Relaxed surfaces of GeS (Pnma)

Miller indices refer to the conventional cell with roughly a = 10.5 Å, b = 3.7 Å, c = 4.3 Å. A slab's termination, or an adsorbate's site, needn't be the most stable one. Unless it was free, the lattice is the bulk crystal's, which may come from another functional.

A (100) slab (8 Ge and 8 S atoms), relaxed in r2SCAN+rVV10:
16
Lattice="3.6801 0 0 0 4.3049 0 0 0 32.443" pbc="T T F"
Ge 0.92 1.649 7
S 2.76 0.058 7.256
S 0.92 2.203 9.336
Ge 2.76 3.794 9.603
Ge 0.92 0.533 12.255
S 2.76 2.112 12.538
S 0.92 4.264 14.615
Ge 2.76 2.684 14.898
Ge 0.92 1.621 17.545
S 2.76 0.041 17.828
S 0.92 2.193 19.905
Ge 2.76 3.771 20.188
Ge 0.92 0.511 22.84
S 2.76 2.102 23.107
S 0.92 4.247 25.187
Ge 2.76 2.656 25.443

A (301) slab (16 Ge and 16 S atoms), relaxed in r2SCAN+rVV10:
32
Lattice="3.6801 0 0 0 16.6864 0 0 0 25.1009" pbc="T T F"
S 2.76 12.136 6.977
S 0.92 9.209 7.329
Ge 0.92 13.557 7.697
Ge 0.92 6.943 8.243
Ge 2.76 10.289 8.501
S 2.76 15.687 9.698
S 2.76 7.477 9.761
Ge 2.76 2.818 10.017
S 0.92 12.693 9.965
S 0.92 4.342 10.09
Ge 0.92 0.333 10.546
Ge 0.92 9.645 11.135
Ge 2.76 13.745 11.163
Ge 2.76 6.1 11.749
S 2.76 10.647 12.384
S 2.76 2.403 12.501
S 0.92 7.565 12.6
S 0.92 16.007 12.717
Ge 0.92 3.868 13.352
Ge 0.92 12.91 13.938
Ge 2.76 0.323 13.966
Ge 2.76 9.635 14.555
S 2.76 5.626 15.011
Ge 0.92 7.15 15.084
S 2.76 13.962 15.136
S 0.92 2.491 15.34
S 0.92 10.967 15.403
Ge 0.92 16.365 16.6
Ge 2.76 3.025 16.858
Ge 2.76 13.098 17.404
S 2.76 0.759 17.772
S 0.92 14.518 18.124

A (100) slab (12 Ge and 12 S atoms), relaxed in r2SCAN+rVV10 with the first 8 atoms held:
24
Lattice="3.6801 0 0 0 4.3049 0 0 0 43.0094" pbc="T T F"
Ge 0.92 1.598 17.516
S 2.76 4.288 17.804
S 0.92 2.136 19.922
Ge 2.76 3.751 20.21
Ge 0.92 0.554 22.8
S 2.76 2.169 23.088
S 0.92 0.017 25.205
Ge 2.76 2.707 25.493
Ge 0.92 1.649 7
S 2.76 0.058 7.256
S 0.92 2.203 9.336
Ge 2.76 3.794 9.603
Ge 0.92 0.533 12.255
S 2.76 2.112 12.538
S 0.92 4.264 14.615
Ge 2.76 2.684 14.898
Ge 0.92 1.621 28.111
S 2.76 0.041 28.394
S 0.92 2.193 30.472
Ge 2.76 3.771 30.754
Ge 0.92 0.511 33.407
S 2.76 2.102 33.674
S 0.92 4.247 35.753
Ge 2.76 2.656 36.009
